Relaxed structures: Pnma SrH2(011) on F-43m ZnTe(110)

1 cell of SrH2(011) on 2 of ZnTe(110), with [100] along [001]; the film is strained by +4.5% and −3.7% in the plane and −0.4% along its normal. The learned potential PET-MAD placed the film on the substrate, for up to three pairs of terminations. DFT then relaxed up to 6 Å on each side of the interface, with the rest of the substrate held and the rest of the film rigid, and the same atoms of each slab alone.

The strained slab of Pnma SrH2(011) alone (48 H and 24 Sr atoms), relaxed in r2SCAN+rVV10:
72
Lattice="0 6.0853 0 -8.606 0 0 0 0 33.6" pbc="T T F"
H -2.006 2.195 7.192
H -6.307 4.212 7.192
H -4.403 0.656 7.717
H -0.1 5.751 7.716
Sr -4.253 3.102 7.97
Sr -8.556 3.304 7.97
Sr -6.513 0.031 8.784
Sr -2.21 0.29 8.784
H -6.442 2.403 8.931
H -2.139 4.003 8.932
H -0.464 1.666 9.902
H -4.768 4.74 9.903
H -3.754 1.87 10.247
H -8.058 4.535 10.247
H -6.37 0.7 11.127
H -2.067 5.706 11.129
Sr -6.167 3.116 11.307
Sr -1.861 3.289 11.307
Sr -4.237 0.112 12.165
Sr -8.54 0.209 12.165
H -8.323 2.616 12.349
H -4.023 3.787 12.351
H -2.346 1.526 13.198
H -6.665 4.89 13.196
H -5.665 1.831 13.644
H -1.353 4.548 13.645
H -8.299 0.757 14.501
H -3.991 5.644 14.502
Sr -8.037 3.166 14.676
Sr -3.728 3.236 14.677
Sr -6.15 0.122 15.537
Sr -1.843 0.193 15.539
H -1.58 2.598 15.715
H -5.889 3.798 15.714
H -4.21 1.526 16.574
H -8.529 4.89 16.572
H -7.529 1.831 17.02
H -3.217 4.548 17.02
H -1.557 0.757 17.877
H -5.855 5.644 17.877
Sr -5.593 3.236 18.053
Sr -1.295 3.166 18.052
Sr -8.014 0.122 18.913
Sr -3.708 0.193 18.915
H -3.444 2.598 19.091
H -7.753 3.798 19.09
H -1.787 4.89 19.948
H -6.074 1.526 19.95
H -0.787 1.831 20.395
H -5.081 4.548 20.396
H -3.421 0.757 21.253
H -7.719 5.644 21.253
Sr -7.457 3.236 21.428
Sr -3.159 3.166 21.428
Sr -1.268 0.073 22.303
Sr -5.567 0.243 22.306
H -5.324 2.655 22.466
H -1.021 3.748 22.458
H -7.956 1.487 23.325
H -3.654 4.915 23.325
H -2.625 1.691 23.71
H -6.928 4.705 23.711
H -5.272 0.957 24.66
H -0.968 5.442 24.658
Sr -0.875 3.076 24.822
Sr -5.178 3.325 24.828
Sr -3.141 0.054 25.651
Sr -7.446 0.261 25.652
H -7.294 2.693 25.864
H -2.987 3.709 25.865
H -1.095 1.16 26.426
H -5.412 5.237 26.434
